Relaxed structures from a DFT study of Al on Ta's site paired with one Ta vacancy in Al3Ta (I4/mmm)

They can include metastable forms and reference structures, such as a clean host or a free molecule. Learned potentials proposed many of the starting structures, and made any amorphous part.

A periodic cell (Al82Ta25), relaxed in r2SCAN:
107
Lattice="-11.5058 0 0 0 11.5058 0 5.7529 -5.7529 -12.7565" pbc="T T T"
Al 3.836 0.003 -12.752
Al -3.839 3.834 -12.753
Ta -1.926 -5.745 -12.74
Al -3.837 -3.837 -12.7
Al 0.005 -3.84 -12.72
Ta -5.746 -1.915 -12.744
Ta -1.919 -1.917 -12.692
Ta 1.909 -1.91 -12.74
Al -3.85 0.014 -12.701
Al 0.001 0.001 -12.699
Ta -1.921 1.91 -12.744
Al -5.789 0.032 -10.669
Al -3.867 1.953 -10.669
Al -1.893 -3.855 -10.573
Al 1.942 -3.854 -10.631
Al -5.784 -3.832 -10.642
Al -3.864 -1.882 -10.636
Al 0.019 -1.944 -10.572
Al 3.846 -1.917 -10.614
Al -1.955 0.027 -10.634
Al 1.939 0.001 -10.627
Al -0.005 1.947 -10.64
Al 3.839 1.93 -10.629
Al -5.766 3.831 -10.629
Al -1.918 3.825 -10.614
Al 1.931 3.825 -10.633
Al -3.838 5.731 -10.629
Al 0.018 5.728 -10.631
Al 3.844 5.738 -10.633
Ta -7.622 -3.827 -8.506
Al -3.9 -3.779 -8.506
Al 1.937 -1.916 -8.507
Ta -2.045 -1.797 -8.505
Al -5.61 -1.744 -8.507
Ta -7.649 0.003 -8.506
Al -0.06 0.056 -8.506
Al -5.628 1.793 -8.506
Al -2.089 1.777 -8.506
Al 1.936 1.908 -8.507
Ta -7.643 3.806 -8.506
Ta -3.838 3.814 -8.506
Ta -0.008 3.788 -8.506
Al -5.746 5.732 -8.506
Al -1.92 5.734 -8.507
Al 1.954 5.717 -8.507
Ta 0.06 7.61 -8.506
Al -7.66 -1.917 -6.399
Al -3.865 -1.882 -6.377
Al 0.019 -1.943 -6.44
Al -1.955 0.028 -6.378
Al 1.939 0.001 -6.385
Al -7.667 1.93 -6.384
Al -0.005 1.947 -6.373
Al -5.766 3.83 -6.384
Al -1.918 3.825 -6.399
Al 1.932 3.825 -6.38
Al -7.662 5.738 -6.379
Al -3.838 5.731 -6.384
Al 0.018 5.728 -6.382
Al -5.784 7.674 -6.371
Al -1.893 7.65 -6.439
Al 1.942 7.652 -6.382
Al -5.789 0.032 -6.344
Al -3.867 1.953 -6.344
Ta -5.746 -1.915 -4.268
Ta -1.919 -1.917 -4.321
Ta 1.909 -1.91 -4.272
Al -7.67 0.003 -4.26
Al -3.85 0.014 -4.311
Al 0.001 0.001 -4.313
Ta -1.921 1.91 -4.269
Al -3.839 3.834 -4.26
Al -0.007 3.838 -4.254
Ta -1.926 5.761 -4.272
Al -7.675 7.677 -4.254
Al -3.837 7.668 -4.312
Al 0.005 7.665 -4.293
Ta -5.766 1.93 -4.22
Ta 1.913 1.916 -4.248
Al -7.67 3.834 -4.234
Ta -9.579 5.743 -4.237
Ta -5.753 5.756 -4.247
Al -9.593 0.004 -2.128
Al -5.754 0.004 -2.12
Al -1.919 0.001 -2.141
Al -7.675 1.919 -2.107
Al -3.84 1.918 -2.12
Al 0.004 1.913 -2.128
Al -9.59 3.836 -2.115
Al -5.755 3.839 -2.107
Al -1.924 3.841 -2.128
Al -7.672 5.754 -2.115
Al -3.84 5.757 -2.128
Al -0.001 5.757 -2.136
Al -9.593 7.671 -2.136
Al -5.749 7.666 -2.128
Al -1.922 7.672 -2.148
Al -7.677 9.594 -2.128
Al -3.838 9.589 -2.14
Al -0.002 9.592 -2.149
Ta -3.826 -0.01 -0.019
Ta 0 0.003 -0.009
Al -1.921 1.924 -0.002
Ta -3.84 7.669 -0.008
Ta -0.013 7.683 -0.036
Al -5.76 9.591 -0.002
Al -1.917 9.587 -0.022

A periodic cell (Al82Ta25), relaxed in r2SCAN:
107
Lattice="-11.5058 0 0 0 11.5058 0 5.7529 -5.7529 -12.7565" pbc="T T T"
Al -3.833 -3.848 -12.742
Al -0.001 -3.848 -12.742
Al 3.836 -3.842 -12.741
Ta -5.739 -1.938 -12.722
Ta -1.917 -1.927 -12.711
Ta 1.905 -1.938 -12.722
Ta -5.745 5.741 -12.745
Ta -1.917 5.744 -12.726
Ta 1.911 5.741 -12.744
Al -1.917 -3.848 -10.678
Al -3.846 1.908 -10.654
Al 0.012 1.908 -10.654
Al 3.836 1.925 -10.652
Al -5.77 -3.84 -10.617
Al 1.936 -3.84 -10.617
Al 3.836 -1.91 -10.608
Al -3.821 -1.847 -10.616
Al -0.013 -1.847 -10.616
Al -5.78 0.006 -10.643
Al -1.917 0.032 -10.605
Al 1.946 0.006 -10.643
Al -5.762 3.826 -10.626
Al -1.917 3.772 -10.612
Al 1.928 3.826 -10.626
Al -3.799 5.684 -10.601
Al -0.035 5.684 -10.6
Al 3.836 5.729 -10.597
Ta -3.943 0.057 -8.561
Ta 0.109 0.057 -8.561
Al -3.685 -3.729 -8.527
Al -0.148 -3.729 -8.527
Al -5.765 -1.914 -8.482
Al 1.931 -1.914 -8.482
Ta 3.836 0.018 -8.508
Al -5.785 1.935 -8.509
Al 1.951 1.935 -8.509
Ta -3.837 3.771 -8.513
Ta 0.003 3.771 -8.513
Ta 3.836 3.843 -8.508
Al -5.702 5.755 -8.472
Al 1.868 5.755 -8.472
Ta -7.67 7.653 -8.485
Al -1.917 1.826 -8.418
Al -1.917 5.713 -8.408
Al -1.917 -1.656 -8.222
Ta -1.917 7.795 -6.481
Al -7.67 -1.899 -6.387
Al -3.848 -1.772 -6.392
Al 0.014 -1.773 -6.392
Al -5.78 0.034 -6.374
Al 1.946 0.034 -6.374
Al -3.762 1.796 -6.356
Al -0.071 1.796 -6.356
Al -7.67 1.939 -6.364
Al -1.917 3.746 -6.382
Al -5.721 3.802 -6.377
Al 1.887 3.802 -6.377
Al -7.67 5.719 -6.377
Al -3.796 5.713 -6.375
Al -0.037 5.713 -6.375
Al -5.758 7.674 -6.356
Al 1.924 7.674 -6.356
Al -1.917 -1.792 -4.374
Al -3.791 7.693 -4.402
Al -0.043 7.693 -4.402
Al -3.87 0.022 -4.269
Al 0.036 0.022 -4.269
Al -7.67 3.848 -4.255
Al -3.841 3.817 -4.283
Al 0.007 3.817 -4.283
Ta -5.748 5.743 -4.256
Ta 1.914 5.743 -4.256
Al -7.67 7.653 -4.262
Ta -9.562 -1.904 -4.245
Ta -5.778 -1.903 -4.245
Al -7.67 0.009 -4.236
Ta -9.565 1.929 -4.22
Ta -5.774 1.929 -4.22
Ta -1.917 1.893 -4.192
Ta -1.917 5.695 -4.244
Al -1.917 7.622 -2.153
Al -9.579 0.009 -2.119
Al -5.761 0.009 -2.119
Al -1.917 0.041 -2.108
Al -7.67 1.923 -2.114
Al -3.848 1.92 -2.117
Al 0.014 1.919 -2.117
Al -9.591 3.829 -2.113
Al -5.749 3.829 -2.113
Al -1.917 3.814 -2.123
Al -3.844 5.747 -2.149
Al 0.01 5.747 -2.149
Al -7.67 5.753 -2.125
Al -9.587 7.653 -2.147
Al -5.753 7.653 -2.146
Al -7.67 9.577 -2.119
Al -3.874 9.565 -2.149
Al 0.04 9.565 -2.149
Al -1.917 5.732 -0.027
Al -9.591 5.756 -0.005
Al -5.749 5.756 -0.005
Ta -7.67 7.657 -0.02
Ta -3.817 7.674 -0.045
Ta -0.017 7.674 -0.045
Al -9.578 9.566 0
Al -5.762 9.566 0
Al -1.917 9.593 -0.031

A periodic cell (Al82Ta25), relaxed in r2SCAN:
107
Lattice="-11.5058 0 0 0 11.5058 0 5.7529 -5.7529 -12.7565" pbc="T T T"
Al 0.016 -3.851 -12.753
Ta -1.925 -5.742 -12.739
Al -3.836 -3.839 -12.716
Ta -5.741 -1.92 -12.721
Ta -1.913 -1.92 -12.681
Ta 1.91 -1.916 -12.75
Al -3.844 0.007 -12.693
Al 0.008 0.001 -12.711
Ta -1.921 1.903 -12.713
Al -1.872 -3.88 -10.607
Al 1.946 -3.865 -10.65
Al -5.802 -3.847 -10.642
Al 0.041 -1.964 -10.598
Al -3.849 -1.928 -10.608
Al 3.826 -1.925 -10.618
Al -5.791 0.015 -10.626
Al -1.909 0.022 -10.59
Al 1.936 0.002 -10.629
Al 3.834 1.927 -10.623
Al -3.854 1.953 -10.623
Al 0.008 1.96 -10.629
Al -5.768 3.835 -10.623
Al 1.939 3.831 -10.641
Al -1.908 3.851 -10.616
Al -3.848 5.734 -10.633
Al 0.038 5.727 -10.647
Al 3.839 5.732 -10.642
Al -3.89 -3.824 -8.488
Al -5.755 -1.9 -8.451
Ta -1.951 -1.91 -8.538
Al 1.918 -1.931 -8.497
Al -3.86 0.024 -8.518
Al -0.035 0.034 -8.497
Ta 3.817 -0.012 -8.508
Al -5.751 1.909 -8.484
Al 1.925 1.92 -8.494
Al -1.921 1.964 -8.496
Ta -7.664 3.829 -8.502
Ta 0.027 3.844 -8.504
Ta -3.831 3.863 -8.504
Al -5.766 5.748 -8.489
Al 1.962 5.719 -8.496
Al -1.896 5.759 -8.494
Ta 0.091 7.586 -8.512
Ta -7.665 7.66 -8.509
Al 0.016 -1.964 -6.421
Al -7.667 -1.923 -6.384
Al -5.738 -0.048 -6.376
Al -1.999 -0.04 -6.43
Al 1.933 0 -6.384
Al -7.654 1.907 -6.381
Al -0.015 1.942 -6.381
Al -3.862 1.956 -6.383
Al -5.77 3.838 -6.375
Al 1.936 3.833 -6.367
Al -1.913 3.852 -6.388
Al -3.852 5.739 -6.378
Al 0.013 5.749 -6.367
Al -7.649 5.757 -6.365
Al 1.941 7.646 -6.367
Al -5.749 7.727 -6.359
Al -1.942 7.696 -6.423
Al -3.856 -0.046 -4.372
Al -3.844 7.726 -4.375
Ta -1.891 -1.916 -4.33
Ta 1.912 -1.915 -4.267
Al -7.677 0.003 -4.262
Al 0.001 -0.002 -4.324
Ta -1.93 1.895 -4.297
Al -3.835 3.835 -4.262
Al -0.016 3.839 -4.259
Ta -1.933 5.775 -4.271
Al 0.008 7.663 -4.281
Ta -5.788 9.586 -4.254
Ta -5.755 1.918 -4.242
Ta 1.91 1.918 -4.248
Al -7.663 3.831 -4.235
Ta -9.581 5.74 -4.219
Ta -5.749 5.759 -4.241
Al -7.681 7.666 -4.245
Al -1.919 -0.012 -2.16
Al -1.923 7.675 -2.152
Al -3.835 9.584 -2.169
Al 0 9.589 -2.154
Al -9.595 0.002 -2.133
Al -5.745 -0.007 -2.143
Al -7.671 1.915 -2.118
Al -3.837 1.899 -2.145
Al -0.001 1.91 -2.135
Al -9.59 3.832 -2.11
Al -5.749 3.836 -2.116
Al -1.929 3.837 -2.132
Al -7.669 5.75 -2.107
Al -3.839 5.767 -2.136
Al 0 5.755 -2.124
Al -9.593 7.664 -2.121
Al -5.745 7.672 -2.134
Al -7.676 9.588 -2.128
Ta -3.82 -0.016 -0.035
Ta 0.001 0.001 -0.009
Al -1.923 1.919 -0.015
Al -1.918 5.748 0
Ta -3.837 7.668 -0.002
Ta -0.004 7.672 -0.006
Al -9.587 9.586 -0.01
Al -5.756 9.59 -0.013
Al -1.913 9.581 -0.035

A periodic cell (Al82Ta25), relaxed in r2SCAN:
107
Lattice="-11.5058 0 0 0 11.5058 0 5.7529 -5.7529 -12.7565" pbc="T T T"
Ta 1.939 -1.929 -12.754
Al 3.851 -0.017 -12.753
Ta -5.742 1.896 -12.754
Al -3.819 -3.852 -12.679
Al 3.849 -3.852 -12.738
Al 0.017 -3.844 -12.748
Ta -5.734 -1.937 -12.729
Ta -1.911 -1.936 -12.741
Al -3.819 -0.014 -12.738
Al -3.827 3.818 -12.748
Ta -5.735 5.746 -12.741
Al -5.75 -3.852 -10.627
Al -1.884 -3.854 -10.639
Al 1.934 -3.849 -10.642
Al -3.82 -1.921 -10.627
Al 0.014 -1.927 -10.621
Al 3.858 -1.928 -10.61
Al -5.743 -0.023 -10.61
Al -1.895 -0.022 -10.621
Al 1.933 -0.02 -10.63
Al -3.822 1.901 -10.642
Al 0.017 1.903 -10.639
Al 3.855 1.902 -10.63
Al -5.744 3.82 -10.621
Al -1.891 3.817 -10.631
Al 1.932 3.818 -10.639
Al -3.817 5.719 -10.639
Al 0.018 5.725 -10.631
Al 3.856 5.729 -10.621
Al -5.637 -2.034 -8.453
Al -1.985 -2.027 -8.486
Al 1.93 -1.929 -8.494
Ta -7.639 -0.032 -8.472
Ta -3.824 -0.026 -8.483
Ta 0.009 -0.022 -8.512
Al -5.742 1.904 -8.494
Al -1.896 1.897 -8.513
Al 1.936 1.899 -8.506
Ta -7.649 3.826 -8.512
Ta -3.812 3.818 -8.518
Ta 0.012 3.823 -8.525
Al 1.937 5.731 -8.512
Al -5.644 5.82 -8.486
Al -1.985 5.82 -8.521
Ta 0.017 7.646 -8.518
Ta -7.645 7.659 -8.483
Al -7.693 -1.932 -6.362
Al -3.799 -1.939 -6.365
Al 0.015 -1.929 -6.398
Al -5.739 0.022 -6.362
Al -1.89 -0.012 -6.384
Al 1.922 -0.004 -6.37
Al -7.667 1.912 -6.37
Al -3.808 1.914 -6.364
Al 0.013 1.907 -6.388
Al -5.743 3.819 -6.398
Al -1.89 3.82 -6.4
Al 1.928 3.822 -6.388
Al -7.659 5.725 -6.384
Al -3.808 5.71 -6.376
Al 0.014 5.725 -6.4
Al -5.732 7.633 -6.365
Al -1.875 7.643 -6.376
Al 1.921 7.642 -6.364
Al -5.758 -1.913 -4.271
Al -3.817 -0.013 -4.277
Al 0.011 -0.003 -4.252
Al -7.668 3.824 -4.252
Al -3.808 3.82 -4.273
Al 0.012 3.823 -4.255
Ta -5.735 5.718 -4.257
Ta -1.894 5.729 -4.266
Al 0.014 7.642 -4.273
Al -7.658 7.652 -4.277
Al -3.816 7.651 -4.335
Ta -1.884 9.569 -4.257
Al -7.679 0.008 -4.245
Ta -5.742 1.925 -4.242
Ta -1.892 1.913 -4.249
Ta 1.915 1.92 -4.248
Ta -9.584 5.727 -4.249
Ta 1.91 9.577 -4.242
Al -9.589 0.003 -2.127
Al -5.736 0.032 -2.137
Al -1.895 -0.001 -2.133
Al -7.675 1.918 -2.127
Al -3.806 1.914 -2.133
Al 0.016 1.91 -2.117
Al -9.582 3.819 -2.117
Al -5.735 3.819 -2.117
Al -1.899 3.819 -2.121
Al -7.67 5.73 -2.133
Al -3.807 5.731 -2.14
Al 0.016 5.734 -2.121
Al -9.585 7.641 -2.133
Al -5.741 7.615 -2.147
Al -1.896 7.642 -2.139
Al -7.703 9.57 -2.137
Al -3.78 9.575 -2.147
Al 0.015 9.569 -2.117
Al -5.74 5.73 -0.008
Ta -7.648 7.658 -0.03
Ta -3.826 7.661 -0.037
Al -5.739 9.573 -0.031
Al -1.895 9.574 -0.008
Ta -7.653 11.487 -0.02
Ta -3.823 11.483 -0.03

A periodic cell (Al82Ta25), relaxed in r2SCAN:
107
Lattice="-11.5058 0 0 0 11.5058 0 5.7529 -5.7529 -12.7565" pbc="T T T"
Ta 1.913 -1.92 -12.752
Al -3.838 -3.835 -12.718
Al 0.005 -3.83 -12.719
Al 3.838 -3.837 -12.733
Ta -5.745 -1.922 -12.743
Ta -1.92 -1.923 -12.722
Ta -5.743 5.756 -12.727
Ta -1.911 5.764 -12.7
Ta 1.907 5.758 -12.734
Al -3.847 1.916 -10.654
Al 0.012 1.917 -10.659
Al -5.772 -3.828 -10.605
Al -1.908 -3.823 -10.603
Al 1.938 -3.827 -10.613
Al -3.832 -1.854 -10.624
Al 3.83 -1.9 -10.612
Al 0.007 -1.839 -10.635
Al -5.771 0.009 -10.634
Al -1.916 0.033 -10.629
Al 1.935 0.016 -10.64
Al 3.837 1.918 -10.645
Al -5.768 3.825 -10.626
Al -1.916 3.805 -10.62
Al 1.936 3.824 -10.63
Al -3.833 5.701 -10.61
Al 0.008 5.701 -10.613
Al 3.835 5.741 -10.605
Ta 0.019 0.076 -8.568
Al -3.659 -3.797 -8.491
Al -0.109 -3.784 -8.491
Ta 3.825 -3.826 -8.507
Al -5.74 -1.929 -8.5
Al 1.868 -1.907 -8.46
Al -1.868 -1.831 -8.454
Ta -3.856 0.031 -8.513
Ta 3.834 0.002 -8.513
Al -5.775 1.913 -8.493
Al -1.921 1.915 -8.49
Al 1.943 1.918 -8.497
Ta -7.67 3.827 -8.502
Ta -3.854 3.796 -8.502
Ta 0.02 3.802 -8.506
Al -1.909 5.696 -8.494
Al -5.731 5.774 -8.49
Al 1.9 5.765 -8.49
Al -7.692 -1.9 -6.394
Al -3.824 -1.85 -6.373
Al -1.805 -0.08 -6.392
Al 1.815 -0.108 -6.392
Al -5.772 0.008 -6.382
Al -7.71 1.879 -6.368
Al -3.81 1.88 -6.358
Al 0.013 1.896 -6.37
Al -5.77 3.812 -6.379
Al -1.91 3.804 -6.385
Al 1.927 3.82 -6.375
Al -3.814 5.716 -6.393
Al 0.004 5.717 -6.394
Al -7.693 5.755 -6.398
Al -5.774 7.678 -6.4
Al 1.889 7.737 -6.379
Al -1.85 7.759 -6.389
Al 0.005 7.729 -4.359
Ta -5.751 -1.919 -4.271
Al -0.002 -0.067 -4.308
Al -7.674 -0.007 -4.261
Al -3.842 0.008 -4.255
Al -7.681 3.833 -4.263
Al -3.828 3.822 -4.269
Al 0.002 3.821 -4.261
Ta -5.746 5.747 -4.275
Ta -1.909 5.762 -4.301
Ta 1.902 5.752 -4.267
Al -7.668 7.661 -4.282
Al -3.844 7.665 -4.302
Ta -9.593 1.899 -4.229
Ta -5.764 1.915 -4.232
Ta -1.907 1.902 -4.233
Ta -9.554 9.576 -4.227
Ta -1.968 9.579 -4.246
Al -9.592 -0.008 -2.125
Al -5.753 0.004 -2.121
Al -1.916 -0.005 -2.124
Al -7.676 1.914 -2.119
Al -3.835 1.915 -2.123
Al 0.004 1.9 -2.126
Al -9.597 3.826 -2.127
Al -5.752 3.828 -2.13
Al -1.91 3.826 -2.127
Al -7.674 5.755 -2.139
Al -3.834 5.755 -2.142
Al 0.001 5.764 -2.143
Al -9.595 7.675 -2.142
Al -5.749 7.669 -2.139
Al -1.918 7.676 -2.144
Al -7.671 9.579 -2.132
Al -3.836 9.582 -2.136
Al 0 9.58 -2.144
Al -1.916 5.746 -0.012
Al -9.593 5.76 -0.012
Al -5.75 5.76 -0.012
Ta -7.671 7.671 -0.023
Ta -3.825 7.671 -0.03
Ta -0.009 7.669 -0.02
Al -9.59 9.583 -0.006
Al -5.75 9.581 -0.008
Al -1.916 9.596 -0.01

A periodic cell (Al82Ta25), relaxed in r2SCAN:
107
Lattice="-11.5058 0 0 0 11.5058 0 5.7529 -5.7529 -12.7565" pbc="T T T"
Al 0.009 -3.835 -12.753
Al 3.834 -3.833 -12.75
Al -3.832 -3.835 -12.72
Ta -5.743 -1.923 -12.717
Ta -1.921 -1.92 -12.731
Ta -5.743 5.763 -12.718
Ta -1.922 5.758 -12.74
Al 0.009 1.919 -10.65
Al -5.796 -3.829 -10.611
Al -1.87 -3.833 -10.622
Al 1.923 -3.829 -10.631
Al -3.833 -1.875 -10.617
Al 0.011 -1.903 -10.63
Al 3.829 -1.902 -10.617
Al -5.767 0.004 -10.619
Al -1.901 0.007 -10.631
Al 1.919 0.006 -10.642
Al -3.832 1.922 -10.643
Al 3.83 1.919 -10.639
Al -5.766 3.824 -10.619
Al -1.898 3.822 -10.631
Al 1.92 3.83 -10.638
Al -3.832 5.703 -10.622
Al 0.009 5.737 -10.629
Al 3.832 5.74 -10.617
Ta 0.023 -3.837 -8.509
Al -1.919 -1.928 -8.459
Al 1.919 -1.905 -8.486
Ta -3.835 0.014 -8.491
Ta 0.012 0.009 -8.515
Ta 3.825 0.01 -8.504
Al -5.764 1.915 -8.5
Al -1.901 1.916 -8.499
Al 1.919 1.911 -8.51
Ta -3.834 3.809 -8.515
Ta 0.018 3.822 -8.524
Ta 3.822 3.821 -8.509
Al -5.756 5.746 -8.459
Al -1.909 5.741 -8.481
Al 1.922 5.745 -8.5
Al -3.835 7.629 -8.534
Ta 3.821 7.676 -8.486
Al -5.748 -1.925 -8.437
Al -7.702 -1.901 -6.369
Al -3.81 -1.93 -6.444
Al 0.029 -1.905 -6.41
Al -5.764 0.034 -6.389
Al -1.888 0.041 -6.417
Al 1.905 0.012 -6.357
Al -7.685 1.914 -6.363
Al -3.831 1.907 -6.358
Al 0.013 1.92 -6.371
Al -5.76 3.817 -6.387
Al -1.907 3.819 -6.399
Al 1.914 3.831 -6.373
Al -7.68 5.744 -6.371
Al -3.824 5.728 -6.372
Al 0.005 5.742 -6.378
Al -5.741 7.681 -6.362
Al -1.925 7.658 -6.426
Al 1.9 7.66 -6.348
Al -5.746 -1.811 -4.28
Al -3.644 -0.19 -4.286
Al -7.684 3.825 -4.25
Al -3.827 3.812 -4.271
Al 0.006 3.823 -4.251
Ta -5.744 5.745 -4.275
Ta -1.9 5.719 -4.268
Al -7.676 7.681 -4.276
Al -0.156 7.786 -4.274
Ta -3.763 7.89 -4.29
Al -0.123 -0.111 -4.247
Al -7.71 0.004 -4.243
Ta -5.738 1.882 -4.242
Ta -1.907 1.899 -4.242
Ta 1.888 1.909 -4.234
Ta 1.888 5.761 -4.247
Ta 1.871 9.585 -4.239
Al -3.828 5.748 -2.171
Al -5.742 7.661 -2.172
Al -9.603 0.015 -2.13
Al -5.758 0.037 -2.114
Al -1.889 0.046 -2.089
Al -7.685 1.92 -2.124
Al -3.829 1.909 -2.138
Al 0.014 1.926 -2.116
Al -9.591 3.835 -2.118
Al -5.75 3.827 -2.124
Al -1.915 3.827 -2.11
Al 0.002 5.747 -2.13
Al -7.676 5.753 -2.141
Al -9.605 7.657 -2.148
Al -1.914 7.653 -2.118
Al -7.7 9.596 -2.135
Al -3.794 9.596 -2.103
Al 0.022 9.597 -2.099
Al -5.758 9.592 -0.068
Al -1.905 9.59 -0.056
Ta -3.834 3.839 -0.004
Al -1.916 5.749 -0.02
Al -9.586 5.765 0.001
Al -5.748 5.753 -0.035
Ta -7.656 7.677 -0.031
Ta -3.834 7.674 -0.03
Ta -0.01 7.673 -0.01
Al -9.589 9.582 -0.015
Ta -3.83 11.492 -0.027

A periodic cell (Al82Ta25), relaxed in r2SCAN:
107
Lattice="-11.5058 0 0 0 11.5058 0 5.7529 -5.7529 -12.7565" pbc="T T T"
Al 3.841 -3.826 -12.752
Ta -5.744 -5.743 -12.735
Ta 1.915 -5.74 -12.733
Al -3.839 -3.826 -12.72
Al 0.006 -3.825 -12.723
Ta -5.744 -1.913 -12.742
Ta -1.919 -1.911 -12.722
Ta 1.916 -1.913 -12.745
Ta -1.911 5.769 -12.704
Al 0.016 -1.834 -10.651
Al -3.842 1.93 -10.661
Al -5.764 -3.822 -10.621
Al -1.924 -3.801 -10.602
Al 1.947 -3.809 -10.601
Al 3.844 -1.897 -10.612
Al -3.85 -1.843 -10.639
Al -5.772 0.022 -10.642
Al -1.921 0.037 -10.634
Al 1.947 0.007 -10.636
Al 0.014 1.931 -10.643
Al 3.831 1.929 -10.647
Al -5.771 3.825 -10.634
Al -1.913 3.816 -10.619
Al 1.939 3.837 -10.625
Al -3.834 5.694 -10.619
Al -0.002 5.711 -10.613
Al 3.841 5.744 -10.607
Ta -7.623 -3.837 -8.507
Al 1.889 -1.957 -8.455
Al -5.721 -1.904 -8.503
Al -1.928 -1.861 -8.533
Ta 3.837 0.01 -8.514
Ta -3.861 0.055 -8.52
Ta 0.027 0.057 -8.511
Al -5.777 1.915 -8.512
Al -1.916 1.93 -8.488
Al 1.947 1.929 -8.487
Ta -7.67 3.826 -8.502
Ta -3.857 3.791 -8.509
Ta 0.026 3.825 -8.495
Al -5.739 5.737 -8.489
Al -1.942 5.696 -8.451
Al 1.928 5.776 -8.474
Al -3.794 7.642 -8.53
Al -0.115 7.66 -8.511
Ta -0.109 -2.001 -6.503
Al -7.646 -1.908 -6.418
Al -3.758 -1.874 -6.4
Al -5.742 0.009 -6.374
Al 1.902 -0.015 -6.373
Al -1.909 0.069 -6.411
Al -7.676 1.893 -6.362
Al -5.778 3.805 -6.37
Al -1.917 3.803 -6.38
Al 1.943 3.826 -6.358
Al -7.664 5.745 -6.38
Al -3.853 5.667 -6.366
Al -1.957 7.561 -6.391
Al -5.751 7.664 -6.375
Al 1.945 7.665 -6.382
Al -3.849 1.916 -6.347
Al 0.021 1.937 -6.336
Al 0.018 5.706 -6.34
Al -0.127 -0.119 -4.351
Al -0.114 7.733 -4.388
Ta -5.704 -1.922 -4.276
Ta 1.891 -1.922 -4.284
Al -3.731 -0.066 -4.26
Al -7.67 -0.014 -4.262
Ta -1.946 5.708 -4.253
Ta -5.744 5.758 -4.264
Al -7.676 7.669 -4.287
Al -3.739 7.727 -4.289
Ta -9.589 1.896 -4.225
Ta -5.756 1.9 -4.227
Ta -1.922 1.932 -4.223
Al -7.672 3.83 -4.24
Al -3.854 3.817 -4.238
Al 0.015 3.821 -4.231
Ta 1.914 5.748 -4.245
Al -9.606 7.663 -2.155
Al -9.606 0.011 -2.136
Al -5.746 0.009 -2.129
Al -1.905 0.033 -2.121
Al -7.67 1.907 -2.113
Al -3.846 1.918 -2.122
Al 0.012 1.917 -2.127
Al -9.586 3.832 -2.117
Al -5.757 3.833 -2.117
Al -1.919 3.828 -2.103
Al -7.669 5.767 -2.129
Al -3.847 5.753 -2.133
Al 0.007 5.751 -2.141
Al -1.907 7.638 -2.14
Al -5.744 7.669 -2.146
Al -7.667 9.581 -2.134
Al -3.843 9.59 -2.127
Al 0.013 9.59 -2.132
Al -1.915 9.604 -0.071
Al -9.592 5.772 -0.013
Al -5.745 5.768 -0.002
Al -1.915 5.752 -0.022
Ta -7.665 7.684 -0.018
Ta -3.82 7.685 -0.031
Ta -0.013 7.682 -0.032
Al -9.588 9.59 -0.03
Al -5.747 9.594 -0.018

A periodic cell (Al82Ta25), relaxed in r2SCAN:
107
Lattice="-11.5058 0 0 0 11.5058 0 5.7529 -5.7529 -12.7565" pbc="T T T"
Ta -5.748 -5.748 -12.754
Ta -1.909 -5.732 -12.708
Al -3.84 -3.828 -12.74
Al 0.006 -3.824 -12.738
Al 3.844 -3.819 -12.741
Ta -5.736 -1.916 -12.728
Ta -1.918 -1.908 -12.73
Ta 1.909 -1.916 -12.736
Al 3.84 -0.012 -12.745
Al -3.848 1.93 -10.658
Al -5.761 -3.826 -10.611
Al -1.945 -3.802 -10.641
Al 1.933 -3.806 -10.591
Al 3.828 -1.902 -10.594
Al -3.838 -1.837 -10.629
Al -0.006 -1.839 -10.635
Al -5.776 0.016 -10.628
Al -1.922 0.048 -10.634
Al 1.924 -0.002 -10.615
Al 0.016 1.928 -10.646
Al 3.818 1.919 -10.637
Al -5.78 3.819 -10.632
Al -1.912 3.809 -10.625
Al 1.936 3.839 -10.625
Al -3.853 5.69 -10.632
Al -0.001 5.715 -10.631
Al 3.833 5.748 -10.606
Al -0.223 -3.851 -8.568
Ta -7.647 -3.832 -8.509
Al -5.719 -1.912 -8.497
Al -1.944 -1.833 -8.53
Ta 3.809 -0.011 -8.503
Ta -3.869 0.076 -8.53
Ta -0.007 0.054 -8.513
Al -5.795 1.913 -8.499
Al -1.91 1.932 -8.48
Al 1.925 1.917 -8.474
Ta -3.866 3.786 -8.52
Ta 0.02 3.842 -8.509
Ta 3.822 3.829 -8.511
Al -5.742 5.748 -8.497
Al -1.953 5.666 -8.503
Al 1.911 5.794 -8.468
Al -3.706 7.637 -8.498
Al 1.791 -1.99 -8.363
Ta -0.384 -2.283 -6.363
Al -7.644 -1.91 -6.406
Al -3.675 -1.942 -6.429
Al 1.825 -0.095 -6.375
Al -5.727 -0.004 -6.39
Al -1.881 0.045 -6.403
Al -7.703 1.89 -6.372
Al -3.836 1.93 -6.361
Al 0.019 1.949 -6.357
Al -5.762 3.83 -6.388
Al -1.896 3.847 -6.386
Al 1.909 3.869 -6.373
Al -7.67 5.746 -6.395
Al -3.78 5.741 -6.392
Al -0.078 5.881 -6.363
Al -5.743 7.664 -6.412
Al 1.936 7.686 -6.346
Al -0.046 -0.085 -4.387
Ta -5.7 -1.929 -4.287
Al -7.662 -0.008 -4.286
Al -3.806 0.031 -4.299
Al -7.671 3.826 -4.263
Al -3.84 3.836 -4.267
Al 0.026 3.843 -4.261
Ta -5.749 5.745 -4.28
Ta -1.909 5.738 -4.254
Al -3.824 7.629 -4.328
Al -7.657 7.662 -4.294
Ta -9.587 1.903 -4.238
Ta -5.759 1.922 -4.241
Ta -1.905 1.961 -4.231
Ta -9.554 5.726 -4.228
Al 0.033 7.648 -4.211
Al -1.944 9.511 -4.194
Ta -9.557 9.568 -4.241
Al -5.742 7.663 -2.151
Al -9.584 0.01 -2.145
Al -5.745 0.017 -2.143
Al -1.887 0.046 -2.143
Al -7.668 1.912 -2.125
Al -3.839 1.931 -2.134
Al 0.022 1.925 -2.138
Al -9.576 3.829 -2.122
Al -5.755 3.832 -2.125
Al -1.905 3.839 -2.107
Al -3.84 5.743 -2.141
Al 0.026 5.736 -2.121
Al -7.658 5.752 -2.129
Al -1.907 7.616 -2.115
Al -9.564 7.653 -2.13
Al -7.657 9.586 -2.134
Al -3.857 9.584 -2.133
Al 0.061 9.597 -2.109
Ta -3.83 0.009 -0.007
Al -9.584 5.773 -0.001
Al -5.743 5.769 -0.002
Ta -7.652 7.686 -0.018
Ta -3.815 7.683 -0.044
Ta -0.01 7.678 -0.028
Al -9.579 9.59 -0.014
Al -5.746 9.594 -0.011
Al -1.912 9.6 -0.016
